Relaxed point defects in GeRh3Mg2 (P-3m1)

Each is one defect in a periodic cell, named by the atoms that it adds and removes. Nearby atoms may have rearranged, and its site needn't be the most stable one. Unless it was free, the lattice is the bulk crystal's, which may come from another functional.

One interstitial H atom (Ge3HMg6Rh9), relaxed in PBEsol with the lattice free:
19
Lattice="-0.0046 -0.0027 5.2926 0.0339 7.4443 -5.2964 -6.4638 3.6928 5.2964" pbc="T T T"
Mg -2.088 8.641 -3.468
Mg -2.058 6.142 -1.806
Rh -2.08 8.646 -0.804
Ge -2.13 3.699 -0.001
Ge -4.192 7.426 -0.027
Ge -6.389 11.076 -0.001
Rh -0.035 2.401 0.785
Rh -2.1 6.164 0.809
Rh -4.239 9.869 0.809
Mg -4.251 4.908 1.836
Mg -6.402 8.634 1.836
Rh -2.108 3.678 2.646
Rh -6.395 11.105 2.646
Rh -4.197 7.423 2.727
Mg -4.271 2.472 3.49
Rh -4.265 4.941 4.517
Rh -6.381 8.606 4.517
H -5.467 6.69 7.238
Mg -6.454 6.12 8.813
